Relaxed surfaces of V9O17 (P-1)

Miller indices refer to the conventional cell with roughly a = 5.6 Å, b = 7.1 Å, c = 14.7 Å, alpha = 96.3°, beta = 90.5°, gamma = 108.2°. A slab's termination, or an adsorbate's site, needn't be the most stable one. Unless it was free, the lattice is the bulk crystal's, which may come from another functional.

A (10-4) slab with OH added as an adsorbate (1 H, 103 O and 54 V atoms, net moment 65 μB), relaxed in r2SCAN+U with the first 48 atoms held:
158
Lattice="6.9458 0 0 -0.9567 24.9627 0 0 0 23.8957" pbc="T T F"
O 5.307 3.987 5.952
O 6.576 6.715 6.069
O 4.069 1.241 6.191
O 1.893 23.525 6.363
O -0.036 11.034 6.482
O 0.662 20.86 6.642
O 3.169 9.965 6.822
O 5.302 15.57 6.791
O -0.47 18.101 6.787
V 5.848 5.234 6.923
O 4.535 12.717 6.93
O 4.095 6.218 7.022
O 5.423 8.782 7.04
O 1.905 7.238 7.084
V 5.068 10.764 7.065
O 2.889 3.51 7.193
O 0.728 4.517 7.168
V 3.532 0.139 7.281
O 6.463 1.823 7.329
V 1.465 10.698 7.321
O 1.684 0.818 7.438
V 4.733 2.795 7.374
V 0.039 7.76 7.394
V 3.658 8.062 7.356
V 2.412 5.38 7.508
V 1.335 22.436 7.486
O -0.501 23.112 7.63
O 4.265 24.115 7.574
V 1.208 2.695 7.685
V 5.695 16.923 7.722
V 0.092 19.704 7.713
O 5.198 20.443 7.724
O 2.827 15.084 7.771
O 4.078 17.81 7.799
O 3.01 21.448 7.796
V 6.93 0.013 7.905
V 4.573 14.104 7.854
O 1.828 18.778 7.915
V 1.198 14.051 8.058
V 4.74 22.299 8.096
O 0.831 9.308 8.234
O 1.835 12.264 8.198
V 2.285 16.946 8.175
V 3.542 19.643 8.229
O 5.257 4.039 8.417
O 0.44 16.05 8.353
O 6.501 6.721 8.582
O 6.336 13.645 8.664
O 4.078 1.449 8.718
O 5.06 10.869 8.898
O 1.825 23.685 8.917
O 3.712 8.151 9.07
O 2.462 5.483 9.237
O 0.501 20.9 9.228
O -0.686 18.339 9.316
O 1.223 2.817 9.411
O 4.935 15.656 9.377
O 6.914 0.108 9.626
O 3.887 13.266 9.703
O 4.77 22.334 9.811
O 1.585 14.227 10
O 2.671 16.865 10.001
O 3.618 19.662 9.957
V 5.682 12.312 10.06
V -0.22 15.186 10.063
V 4.402 9.629 10.229
O 2.617 10.419 10.205
O 0.418 11.449 10.271
V 2.141 12.273 10.35
V 3.344 15.068 10.321
V 4.091 1.532 10.487
V 3.109 6.9 10.48
O 1.363 7.715 10.497
O 6.112 8.76 10.452
O 4.839 6.054 10.644
V 1.846 23.832 10.647
O 3.615 3.424 10.71
V 1.857 4.221 10.652
O 0.097 5.024 10.69
V 0.901 9.587 10.666
O 2.343 0.74 10.817
V 0.601 1.533 10.832
O 5.812 2.387 10.764
V 6.573 6.913 10.858
V 0.608 21.149 10.932
O 3.591 24.656 10.85
V -0.598 18.363 10.992
O 2.322 21.96 11.001
V 5.325 4.227 11.084
O 0.131 22.997 11.101
V 2.976 18.259 11.237
V 5.266 23.746 11.167
O 0.081 16.565 11.312
O 1.166 19.211 11.309
V 4.026 21.168 11.302
O 6.089 13.782 11.354
O 4.934 11.098 11.509
O 5.81 20.158 11.615
O 3.74 8.354 11.703
O 2.478 5.645 11.92
O 4.753 17.768 11.93
O 3.434 15.088 12
O 1.255 2.953 12.092
O 2.248 12.528 12.067
O -0.004 0.291 12.277
O 0.94 9.757 12.388
O 4.619 22.557 12.47
O 6.612 7.054 12.63
O 4.118 1.654 12.741
O 3.35 19.789 12.655
O 5.353 4.293 12.843
O 1.922 24.039 12.948
O 2.304 17.394 12.96
V 6.16 13.792 13.084
V 0.467 16.487 13.136
O 0.923 21.186 13.124
V 4.971 11.136 13.225
V 1.553 19.359 13.252
V 3.742 8.462 13.421
O 0.928 14.657 13.396
O -0.249 11.992 13.518
O 5.622 15.625 13.512
O -0.081 18.352 13.528
V 5.115 19.34 13.453
V 2.521 5.779 13.635
O 4.507 12.992 13.59
V 2.668 13.739 13.599
V 4.007 16.517 13.582
O 3.27 10.322 13.691
V 1.309 3.076 13.808
O 5.451 9.322 13.754
V 1.436 11.015 13.817
V 3.649 0.651 13.944
O 2.048 7.649 13.9
V 1.222 22.765 13.879
V 0.047 0.409 13.983
O 4.218 6.627 13.992
O 3.032 3.943 14.113
O 0.835 4.94 14.145
V 5.987 5.771 14.06
V 0.201 8.35 14.063
O 6.535 2.292 14.244
O 1.798 1.238 14.302
O 5.135 20.707 14.379
O 4.305 24.631 14.379
V 4.799 3.205 14.465
O 3.225 15.338 14.52
O 4.395 17.865 14.515
O -0.296 23.51 14.465
V 4.638 22.698 14.607
O 2.101 12.584 14.673
O 0.883 9.932 14.95
O 2.438 22.51 14.967
O 6.628 7.287 15.209
O 4.161 1.883 15.312
O 5.328 4.418 15.444
O 4.837 22.613 16.403
H 4.028 22.417 16.89

A (10-4) slab with OH added as an adsorbate (1 H, 103 O and 54 V atoms, net moment 65 μB), relaxed in r2SCAN+U with the first 48 atoms held:
158
Lattice="6.9458 0 0 -0.9567 24.9627 0 0 0 23.8957" pbc="T T F"
O 5.307 3.987 5.952
O 6.576 6.715 6.069
O 4.069 1.241 6.191
O 1.893 23.525 6.363
O -0.036 11.034 6.482
O 0.662 20.86 6.642
O 3.169 9.965 6.822
O 5.302 15.57 6.791
O -0.47 18.101 6.787
V 5.848 5.234 6.923
O 4.535 12.717 6.93
O 4.095 6.218 7.022
O 5.423 8.782 7.04
O 1.905 7.238 7.084
V 5.068 10.764 7.065
O 2.889 3.51 7.193
O 0.728 4.517 7.168
V 3.532 0.139 7.281
O 6.463 1.823 7.329
V 1.465 10.698 7.321
O 1.684 0.818 7.438
V 4.733 2.795 7.374
V 0.039 7.76 7.394
V 3.658 8.062 7.356
V 2.412 5.38 7.508
V 1.335 22.436 7.486
O -0.501 23.112 7.63
O 4.265 24.115 7.574
V 1.208 2.695 7.685
V 5.695 16.923 7.722
V 0.092 19.704 7.713
O 5.198 20.443 7.724
O 2.827 15.084 7.771
O 4.078 17.81 7.799
O 3.01 21.448 7.796
V 6.93 0.013 7.905
V 4.573 14.104 7.854
O 1.828 18.778 7.915
V 1.198 14.051 8.058
V 4.74 22.299 8.096
O 0.831 9.308 8.234
O 1.835 12.264 8.198
V 2.285 16.946 8.175
V 3.542 19.643 8.229
O 5.257 4.039 8.417
O 0.44 16.05 8.353
O 6.501 6.721 8.582
O 6.336 13.645 8.664
O 4.076 1.447 8.717
O 5.058 10.87 8.897
O 1.826 23.69 8.917
O 3.71 8.148 9.07
O 2.462 5.478 9.237
O 0.503 20.903 9.23
O -0.684 18.342 9.315
O 1.224 2.813 9.411
O 4.935 15.657 9.377
O 6.917 0.107 9.627
O 3.887 13.268 9.703
O 4.772 22.335 9.811
O 1.585 14.228 10
O 2.672 16.867 10.001
O 3.619 19.662 9.957
V 5.681 12.311 10.059
V -0.22 15.186 10.063
V 4.4 9.628 10.229
O 2.616 10.418 10.203
O 0.417 11.448 10.271
V 2.14 12.272 10.349
V 3.344 15.069 10.321
O 6.112 8.761 10.448
V 4.09 1.531 10.481
V 3.107 6.897 10.483
O 1.363 7.713 10.497
O 4.839 6.053 10.642
V 1.851 23.836 10.644
O 3.612 3.414 10.717
V 1.854 4.219 10.657
O 0.098 5.025 10.689
V 0.9 9.586 10.666
O 2.347 0.741 10.833
V 0.596 1.536 10.835
O 5.81 2.383 10.764
V 6.571 6.914 10.855
V 0.611 21.154 10.934
O 3.592 24.656 10.858
V -0.594 18.366 10.992
O 2.325 21.968 11.004
V 5.323 4.227 11.084
O 0.139 23.005 11.108
V 2.976 18.26 11.236
V 5.271 23.743 11.169
O 0.082 16.567 11.311
O 1.168 19.214 11.308
V 4.027 21.166 11.299
O 6.087 13.783 11.353
O 4.932 11.098 11.508
O 5.813 20.16 11.614
O 3.737 8.353 11.701
O 2.483 5.635 11.923
O 4.755 17.774 11.931
O 3.436 15.094 12.001
O 1.242 2.957 12.095
O 2.249 12.53 12.066
O -0.01 0.294 12.275
O 0.939 9.759 12.386
O 4.625 22.547 12.464
O 6.607 7.062 12.626
O 3.35 19.792 12.655
O 4.151 1.666 12.773
O 5.351 4.293 12.84
O 2.305 17.397 12.96
O 1.94 24.042 13.001
V 6.158 13.79 13.083
V 0.468 16.487 13.136
O 0.922 21.191 13.119
V 4.967 11.134 13.224
V 1.554 19.361 13.251
V 3.736 8.457 13.421
O 0.926 14.658 13.395
O -0.251 11.992 13.515
O 5.621 15.626 13.512
O -0.081 18.353 13.525
V 5.114 19.333 13.452
V 2.51 5.767 13.642
O 4.505 12.993 13.59
V 2.667 13.738 13.598
V 4.008 16.514 13.584
O 3.266 10.322 13.69
V 1.307 3.071 13.816
O 5.446 9.322 13.752
V 1.434 11.016 13.817
O 2.042 7.645 13.898
V 1.226 22.759 13.9
V 0.061 0.393 13.98
V 3.687 0.688 13.995
O 4.211 6.628 13.99
O 0.816 4.941 14.124
V 5.983 5.788 14.054
V 0.2 8.355 14.062
O 1.829 1.189 14.231
O 2.991 3.935 14.162
O 6.573 2.241 14.314
O 4.272 24.599 14.313
V 4.824 3.241 14.446
O 5.135 20.702 14.384
O 3.224 15.341 14.522
O 4.396 17.867 14.515
O -0.304 23.497 14.477
V 4.63 22.668 14.601
O 2.099 12.586 14.673
O 0.881 9.937 14.951
O 2.438 22.458 14.982
O 6.627 7.298 15.212
O 4.104 1.748 15.289
O 5.344 4.448 15.435
O 4.814 22.644 16.402
H 4.01 22.423 16.889

A (10-4) slab with O added as an adsorbate (103 O and 54 V atoms, net moment 64 μB), relaxed in r2SCAN+U with the first 48 atoms held:
157
Lattice="6.9458 0 0 -0.9567 24.9627 0 0 0 23.8957" pbc="T T F"
O 5.307 3.987 5.952
O 6.576 6.715 6.069
O 4.069 1.241 6.191
O 1.893 23.525 6.363
O -0.036 11.034 6.482
O 0.662 20.86 6.642
O 3.169 9.965 6.822
O 5.302 15.57 6.791
O -0.47 18.101 6.787
V 5.848 5.234 6.923
O 4.535 12.717 6.93
O 4.095 6.218 7.022
O 5.423 8.782 7.04
O 1.905 7.238 7.084
V 5.068 10.764 7.065
O 2.889 3.51 7.193
O 0.728 4.517 7.168
V 3.532 0.139 7.281
O 6.463 1.823 7.329
V 1.465 10.698 7.321
O 1.684 0.818 7.438
V 4.733 2.795 7.374
V 0.039 7.76 7.394
V 3.658 8.062 7.356
V 2.412 5.38 7.508
V 1.335 22.436 7.486
O -0.501 23.112 7.63
O 4.265 24.115 7.574
V 1.208 2.695 7.685
V 5.695 16.923 7.722
V 0.092 19.704 7.713
O 5.198 20.443 7.724
O 2.827 15.084 7.771
O 4.078 17.81 7.799
O 3.01 21.448 7.796
V 6.93 0.013 7.905
V 4.573 14.104 7.854
O 1.828 18.778 7.915
V 1.198 14.051 8.058
V 4.74 22.299 8.096
O 0.831 9.308 8.234
O 1.835 12.264 8.198
V 2.285 16.946 8.175
V 3.542 19.643 8.229
O 5.257 4.039 8.417
O 0.44 16.05 8.353
O 6.501 6.721 8.582
O 6.336 13.645 8.664
O 4.076 1.447 8.718
O 5.058 10.87 8.897
O 1.827 23.692 8.915
O 3.711 8.148 9.07
O 2.462 5.477 9.237
O 0.503 20.904 9.227
O -0.684 18.342 9.317
O 1.223 2.812 9.412
O 4.936 15.658 9.378
O 6.918 0.109 9.626
O 3.887 13.268 9.702
O 4.772 22.333 9.81
O 1.585 14.229 10
O 2.671 16.868 10.002
O 3.624 19.663 9.956
V 5.682 12.311 10.06
V -0.22 15.188 10.064
V 4.4 9.628 10.229
O 2.616 10.418 10.204
O 0.417 11.448 10.271
V 2.14 12.273 10.349
V 3.344 15.07 10.321
O 6.112 8.76 10.449
V 4.09 1.528 10.481
V 3.108 6.895 10.483
O 1.363 7.712 10.497
O 4.839 6.052 10.643
V 1.851 23.836 10.642
O 3.612 3.411 10.722
V 1.854 4.216 10.657
O 0.098 5.023 10.691
V 0.9 9.586 10.666
O 2.347 0.742 10.836
V 0.595 1.532 10.836
O 5.809 2.381 10.768
V 6.572 6.913 10.856
V 0.611 21.153 10.931
O 3.592 24.656 10.857
V -0.596 18.367 10.993
O 2.323 21.968 11.001
V 5.324 4.225 11.086
O 0.137 23.004 11.103
V 2.979 18.262 11.233
V 5.269 23.735 11.174
O 0.08 16.568 11.314
O 1.171 19.215 11.308
V 4.029 21.173 11.306
O 6.087 13.783 11.354
O 4.932 11.098 11.508
O 5.815 20.16 11.62
O 3.738 8.352 11.702
O 2.483 5.633 11.924
O 4.754 17.775 11.932
O 3.436 15.096 12
O 1.242 2.953 12.098
O 2.25 12.533 12.065
O 6.929 0.289 12.278
O 0.939 9.758 12.386
O 4.627 22.547 12.459
O 6.608 7.061 12.626
O 3.352 19.8 12.658
O 4.157 1.653 12.788
O 5.352 4.291 12.842
O 2.303 17.402 12.96
O 1.934 24.038 12.986
V 6.159 13.792 13.084
V 0.467 16.491 13.138
O 0.923 21.191 13.111
V 4.967 11.135 13.224
V 1.559 19.353 13.25
V 3.737 8.457 13.421
O 0.926 14.662 13.395
O -0.251 11.993 13.514
O 5.622 15.629 13.512
O -0.085 18.361 13.528
V 5.116 19.35 13.457
V 2.51 5.765 13.641
O 4.506 12.994 13.59
V 2.668 13.742 13.598
V 4.011 16.521 13.583
O 3.267 10.322 13.689
V 1.308 3.067 13.818
O 5.447 9.322 13.752
V 1.435 11.017 13.817
O 2.043 7.644 13.898
V 1.236 22.753 13.881
V 0.057 0.385 13.983
V 3.689 0.685 14.016
O 4.212 6.627 13.989
O 0.817 4.938 14.123
V 5.985 5.786 14.055
V 0.201 8.355 14.062
O 1.83 1.178 14.236
O 2.993 3.932 14.161
O 6.574 2.236 14.316
V 4.826 3.241 14.45
O 5.132 20.709 14.402
O 4.274 24.59 14.352
O 3.225 15.345 14.519
O 4.397 17.873 14.512
O -0.31 23.48 14.466
O 2.099 12.587 14.671
V 4.633 22.669 14.744
O 2.48 22.446 14.93
O 0.881 9.937 14.951
O 6.628 7.297 15.21
O 4.103 1.755 15.3
O 5.346 4.448 15.436
O 4.814 22.618 16.302

A (10-4) slab (102 O and 54 V atoms, net moment 66 μB), relaxed in r2SCAN+U with the first 48 atoms held:
156
Lattice="6.9458 0 0 -0.9567 24.9627 0 0 0 23.8957" pbc="T T F"
O 5.307 3.987 5.952
O 6.576 6.715 6.069
O 4.069 1.241 6.191
O 1.893 23.525 6.363
O -0.036 11.034 6.482
O 0.662 20.86 6.642
O 3.169 9.965 6.822
O 5.302 15.57 6.791
O -0.47 18.101 6.787
V 5.848 5.234 6.923
O 4.535 12.717 6.93
O 4.095 6.218 7.022
O 5.423 8.782 7.04
O 1.905 7.238 7.084
V 5.068 10.764 7.065
O 2.889 3.51 7.193
O 0.728 4.517 7.168
V 3.532 0.139 7.281
O 6.463 1.823 7.329
V 1.465 10.698 7.321
O 1.684 0.818 7.438
V 4.733 2.795 7.374
V 0.039 7.76 7.394
V 3.658 8.062 7.356
V 2.412 5.38 7.508
V 1.335 22.436 7.486
O -0.501 23.112 7.63
O 4.265 24.115 7.574
V 1.208 2.695 7.685
V 5.695 16.923 7.722
V 0.092 19.704 7.713
O 5.198 20.443 7.724
O 2.827 15.084 7.771
O 4.078 17.81 7.799
O 3.01 21.448 7.796
V 6.93 0.013 7.905
V 4.573 14.104 7.854
O 1.828 18.778 7.915
V 1.198 14.051 8.058
V 4.74 22.299 8.096
O 0.831 9.308 8.234
O 1.835 12.264 8.198
V 2.285 16.946 8.175
V 3.542 19.643 8.229
O 5.257 4.039 8.417
O 0.44 16.05 8.353
O 6.501 6.721 8.582
O 6.336 13.645 8.664
O 4.077 1.449 8.72
O 5.059 10.869 8.899
O 1.828 23.687 8.915
O 3.711 8.149 9.07
O 2.46 5.479 9.237
O 0.511 20.911 9.222
O -0.684 18.348 9.317
O 1.221 2.812 9.413
O 4.936 15.658 9.378
O 6.914 0.112 9.628
O 3.887 13.267 9.703
O 4.768 22.334 9.809
O 1.585 14.229 10.001
O 2.673 16.869 10.004
O 3.617 19.656 9.958
V 5.682 12.314 10.062
V -0.22 15.191 10.067
V 4.401 9.63 10.228
O 2.616 10.418 10.208
O 0.417 11.448 10.271
V 3.344 15.07 10.324
V 2.14 12.274 10.351
V 4.088 1.531 10.49
V 3.106 6.898 10.48
O 1.362 7.713 10.498
O 6.11 8.759 10.454
O 4.838 6.052 10.646
V 1.846 23.828 10.644
O 3.613 3.421 10.715
V 1.854 4.218 10.654
O 0.095 5.021 10.693
V 0.899 9.587 10.668
O 2.341 0.736 10.825
V 0.601 1.532 10.845
O 5.81 2.383 10.771
V 6.571 6.912 10.859
V 0.604 21.15 10.926
O 3.588 24.656 10.853
V -0.598 18.376 10.997
O 2.324 21.963 11.015
V 5.323 4.224 11.088
O 0.131 22.999 11.091
V 5.276 23.767 11.141
V 2.978 18.258 11.246
O 0.076 16.574 11.315
O 1.167 19.217 11.316
V 4.023 21.144 11.274
O 6.088 13.784 11.355
O 4.932 11.099 11.509
O 5.825 20.186 11.603
O 3.738 8.353 11.703
O 2.476 5.643 11.922
O 4.761 17.792 11.947
O 3.434 15.091 12.002
O 1.255 2.95 12.1
O 2.246 12.529 12.066
O -0.006 0.28 12.293
O 0.936 9.754 12.389
O 4.619 22.566 12.435
O 6.609 7.051 12.631
O 3.349 19.8 12.657
O 4.119 1.645 12.756
O 5.349 4.29 12.849
O 2.307 17.397 12.964
O 1.905 24.032 12.983
V 6.157 13.795 13.086
V 0.461 16.491 13.141
V 4.968 11.137 13.225
O 0.933 21.199 13.152
V 1.558 19.361 13.258
V 3.739 8.462 13.421
O 0.925 14.659 13.399
O -0.252 11.991 13.519
O 5.618 15.624 13.518
V 5.113 19.336 13.475
V 2.517 5.778 13.637
O 4.504 12.992 13.591
V 2.663 13.739 13.603
V 4.001 16.515 13.601
O -0.068 18.352 13.551
O 3.267 10.32 13.691
V 1.306 3.072 13.817
O 5.448 9.32 13.755
V 1.432 11.013 13.82
O 2.045 7.647 13.901
V 1.231 22.757 13.927
V 0.036 0.409 14.004
V 3.652 0.651 13.967
O 4.216 6.625 13.993
O 3.029 3.941 14.12
O 0.833 4.937 14.15
V 5.984 5.769 14.061
V 0.197 8.35 14.064
O 1.793 1.234 14.325
O 6.53 2.289 14.253
O 5.099 20.765 14.414
V 4.619 22.633 14.381
O 4.303 24.63 14.425
V 4.793 3.207 14.473
O 3.218 15.328 14.532
O 4.387 17.854 14.54
O -0.318 23.47 14.523
O 2.096 12.579 14.674
O 0.879 9.93 14.953
O 2.496 22.503 14.983
O 6.625 7.284 15.209
O 4.156 1.886 15.329
O 5.324 4.416 15.452

A (10-4) slab with O2H added as an adsorbate (1 H, 104 O and 54 V atoms, net moment 65 μB), relaxed in r2SCAN+U with the first 48 atoms held:
159
Lattice="6.9458 0 0 -0.9567 24.9627 0 0 0 23.8957" pbc="T T F"
O 5.307 3.987 5.952
O 6.576 6.715 6.069
O 4.069 1.241 6.191
O 1.893 23.525 6.363
O -0.036 11.034 6.482
O 0.662 20.86 6.642
O 3.169 9.965 6.822
O 5.302 15.57 6.791
O -0.47 18.101 6.787
V 5.848 5.234 6.923
O 4.535 12.717 6.93
O 4.095 6.218 7.022
O 5.423 8.782 7.04
O 1.905 7.238 7.084
V 5.068 10.764 7.065
O 2.889 3.51 7.193
O 0.728 4.517 7.168
V 3.532 0.139 7.281
O 6.463 1.823 7.329
V 1.465 10.698 7.321
O 1.684 0.818 7.438
V 4.733 2.795 7.374
V 0.039 7.76 7.394
V 3.658 8.062 7.356
V 2.412 5.38 7.508
V 1.335 22.436 7.486
O -0.501 23.112 7.63
O 4.265 24.115 7.574
V 1.208 2.695 7.685
V 5.695 16.923 7.722
V 0.092 19.704 7.713
O 5.198 20.443 7.724
O 2.827 15.084 7.771
O 4.078 17.81 7.799
O 3.01 21.448 7.796
V 6.93 0.013 7.905
V 4.573 14.104 7.854
O 1.828 18.778 7.915
V 1.198 14.051 8.058
V 4.74 22.299 8.096
O 0.831 9.308 8.234
O 1.835 12.264 8.198
V 2.285 16.946 8.175
V 3.542 19.643 8.229
O 5.257 4.039 8.417
O 0.44 16.05 8.353
O 6.501 6.721 8.582
O 6.336 13.645 8.664
O 4.077 1.444 8.715
O 5.056 10.87 8.898
O 1.829 23.68 8.926
O 3.707 8.151 9.07
O 2.459 5.484 9.236
O 0.507 20.892 9.247
O -0.689 18.338 9.302
O 1.225 2.823 9.406
O 4.934 15.655 9.377
O 6.917 0.101 9.628
O 3.885 13.265 9.702
O 4.777 22.324 9.821
O 1.585 14.227 10
O 2.672 16.861 9.999
O 3.608 19.666 9.958
V 5.679 12.309 10.059
V -0.222 15.182 10.062
V 4.397 9.628 10.23
O 2.612 10.418 10.204
O 0.415 11.449 10.271
V 2.138 12.271 10.35
V 3.344 15.065 10.322
O 6.108 8.764 10.449
V 4.089 1.544 10.48
V 3.103 6.901 10.485
O 1.357 7.715 10.5
O 4.834 6.06 10.638
O 5.809 2.396 10.747
O 3.609 3.422 10.705
V 1.85 4.229 10.658
O 0.093 5.032 10.687
V 0.897 9.588 10.669
V 1.861 23.844 10.657
O 2.347 0.752 10.815
V 0.597 1.553 10.827
V 6.566 6.918 10.86
O 3.597 24.659 10.859
V -0.594 18.356 10.979
V 0.616 21.152 10.961
O 2.341 21.982 11.048
V 5.319 4.236 11.081
O 0.14 23.006 11.116
V 5.295 23.767 11.141
V 2.973 18.248 11.238
O 0.079 16.561 11.308
O 1.164 19.189 11.3
V 4.025 21.133 11.288
O 6.085 13.78 11.353
O 4.928 11.097 11.509
O 5.809 20.151 11.599
O 3.732 8.356 11.703
O 2.478 5.64 11.924
O 4.759 17.766 11.927
O 3.436 15.083 12.002
O 1.232 2.967 12.088
O 2.245 12.528 12.067
O 6.923 0.318 12.246
O 0.932 9.761 12.389
O 4.646 22.562 12.508
O 6.595 7.065 12.63
O 3.354 19.778 12.634
O 4.134 1.693 12.734
O 5.336 4.3 12.834
O 2.31 17.376 12.952
O 1.934 24.119 13.009
V 6.155 13.787 13.083
V 0.467 16.481 13.133
O 0.89 21.139 13.076
V 4.962 11.132 13.225
V 1.545 19.367 13.243
V 3.727 8.458 13.424
O 0.924 14.651 13.397
V 5.12 19.311 13.436
O -0.256 11.989 13.519
O 5.618 15.619 13.512
O -0.081 18.338 13.535
V 2.495 5.769 13.644
O 4.501 12.99 13.592
V 2.663 13.731 13.6
V 4 16.504 13.586
O 3.259 10.322 13.693
V 1.284 3.081 13.813
O 5.438 9.322 13.757
V 1.427 11.012 13.822
V 3.645 0.689 13.932
O 2.031 7.649 13.901
V 1.248 22.74 13.89
V 0.051 0.394 13.956
O 4.196 6.631 13.995
O 0.797 4.95 14.125
V 5.966 5.786 14.062
V 0.189 8.353 14.068
O 1.801 1.214 14.226
O 2.968 3.941 14.162
O 6.553 2.25 14.309
O 5.138 20.694 14.334
O 4.263 24.602 14.3
V 4.804 3.229 14.438
V 4.569 22.688 14.426
O -0.362 23.532 14.367
O 3.221 15.332 14.529
O 4.392 17.857 14.515
O 2.094 12.581 14.677
O 2.719 22.381 14.767
O 0.872 9.935 14.957
O 6.613 7.298 15.219
O 4.082 1.736 15.257
O 5.321 4.443 15.428
O 4.942 22.512 16.203
O -0.72 22.118 16.626
H 6.025 21.83 17.53

A (10-4) slab with O2H added as an adsorbate (1 H, 104 O and 54 V atoms, net moment 65 μB), relaxed in r2SCAN+U with the first 48 atoms held:
159
Lattice="6.9458 0 0 -0.9567 24.9627 0 0 0 23.8957" pbc="T T F"
O 5.307 3.987 5.952
O 6.576 6.715 6.069
O 4.069 1.241 6.191
O 1.893 23.525 6.363
O -0.036 11.034 6.482
O 0.662 20.86 6.642
O 3.169 9.965 6.822
O 5.302 15.57 6.791
O -0.47 18.101 6.787
V 5.848 5.234 6.923
O 4.535 12.717 6.93
O 4.095 6.218 7.022
O 5.423 8.782 7.04
O 1.905 7.238 7.084
V 5.068 10.764 7.065
O 2.889 3.51 7.193
O 0.728 4.517 7.168
V 3.532 0.139 7.281
O 6.463 1.823 7.329
V 1.465 10.698 7.321
O 1.684 0.818 7.438
V 4.733 2.795 7.374
V 0.039 7.76 7.394
V 3.658 8.062 7.356
V 2.412 5.38 7.508
V 1.335 22.436 7.486
O -0.501 23.112 7.63
O 4.265 24.115 7.574
V 1.208 2.695 7.685
V 5.695 16.923 7.722
V 0.092 19.704 7.713
O 5.198 20.443 7.724
O 2.827 15.084 7.771
O 4.078 17.81 7.799
O 3.01 21.448 7.796
V 6.93 0.013 7.905
V 4.573 14.104 7.854
O 1.828 18.778 7.915
V 1.198 14.051 8.058
V 4.74 22.299 8.096
O 0.831 9.308 8.234
O 1.835 12.264 8.198
V 2.285 16.946 8.175
V 3.542 19.643 8.229
O 5.257 4.039 8.417
O 0.44 16.05 8.353
O 6.501 6.721 8.582
O 6.336 13.645 8.664
O 4.079 1.444 8.714
O 5.056 10.87 8.898
O 1.826 23.681 8.928
O 3.707 8.151 9.07
O 2.458 5.486 9.236
O 0.507 20.894 9.245
O -0.686 18.337 9.299
O 1.224 2.826 9.405
O 4.934 15.655 9.377
O 6.913 0.098 9.628
O 3.885 13.265 9.702
O 4.77 22.331 9.82
O 1.585 14.226 10
O 2.673 16.861 9.997
O 3.61 19.67 9.959
V 5.68 12.308 10.059
V -0.222 15.18 10.06
V 4.397 9.628 10.231
O 2.613 10.418 10.204
O 0.415 11.449 10.271
V 3.344 15.064 10.322
O 6.108 8.764 10.449
V 2.138 12.271 10.35
V 4.09 1.545 10.478
V 3.103 6.902 10.485
O 1.358 7.715 10.5
O 4.834 6.061 10.638
O 5.811 2.395 10.746
O 3.61 3.426 10.697
V 1.851 4.23 10.656
O 0.093 5.033 10.686
V 0.897 9.588 10.668
V 1.854 23.844 10.657
O 2.346 0.755 10.807
V 0.598 1.551 10.819
V 6.566 6.919 10.86
O 3.593 24.661 10.869
V -0.59 18.354 10.975
V 0.616 21.15 10.957
O 2.339 21.98 11.042
V 5.32 4.236 11.077
O 0.134 23.002 11.12
V 2.975 18.25 11.234
V 5.282 23.758 11.163
O 0.082 16.559 11.305
O 1.166 19.19 11.298
V 4.025 21.145 11.3
O 6.085 13.778 11.353
O 4.929 11.096 11.509
O 5.81 20.15 11.589
O 3.732 8.356 11.704
O 2.478 5.64 11.925
O 4.762 17.766 11.922
O 3.437 15.083 12.002
O 1.234 2.967 12.084
O 2.246 12.526 12.068
O 0 0.315 12.24
O 0.933 9.76 12.389
O 4.631 22.554 12.529
O 6.594 7.064 12.63
O 3.354 19.772 12.637
O 4.125 1.717 12.721
O 5.334 4.301 12.832
O 2.311 17.374 12.949
O 1.905 24.122 12.998
V 6.155 13.785 13.083
V 0.47 16.476 13.129
O 0.906 21.141 13.085
V 4.962 11.13 13.226
V 1.548 19.36 13.241
V 3.727 8.457 13.424
O 0.925 14.647 13.396
V 5.123 19.3 13.418
O -0.256 11.987 13.519
O 5.619 15.617 13.509
O -0.08 18.332 13.525
V 2.494 5.769 13.644
O 4.502 12.988 13.592
V 2.663 13.728 13.601
V 4.001 16.5 13.585
O 3.259 10.321 13.694
V 1.285 3.082 13.808
O 5.438 9.32 13.757
V 1.428 11.011 13.822
V 0.048 0.402 13.947
V 3.644 0.691 13.905
O 2.03 7.648 13.902
V 1.244 22.743 13.888
O 4.195 6.629 13.996
O 0.796 4.949 14.124
V 5.964 5.785 14.06
V 0.189 8.352 14.069
O 1.801 1.218 14.218
O 2.966 3.938 14.164
O 4.262 24.609 14.214
O 6.55 2.245 14.301
O 5.177 20.696 14.285
V 4.8 3.225 14.43
O -0.383 23.516 14.423
O 3.221 15.33 14.529
O 4.393 17.857 14.508
V 4.624 22.699 14.497
O 2.095 12.579 14.678
O 2.681 22.418 14.81
O 0.872 9.933 14.957
O 4.081 1.711 15.244
O 6.612 7.296 15.218
O 5.32 4.434 15.423
O 4.994 22.044 16.174
O 4.553 23.341 16.574
H 3.611 23.183 16.783
